Relaxed crystal structures

InSiTe3 (P-31m), relaxed in r2SCAN:
{"group": "P-31m", "cell": {"a": 7.116, "c": 7.491}, "sites": [["In", "2c", "1/3", "2/3", 0], ["Si", "2e", 0, 0, 0.1544], ["Te", "6k", 0.3377, 0, 0.2527]]}
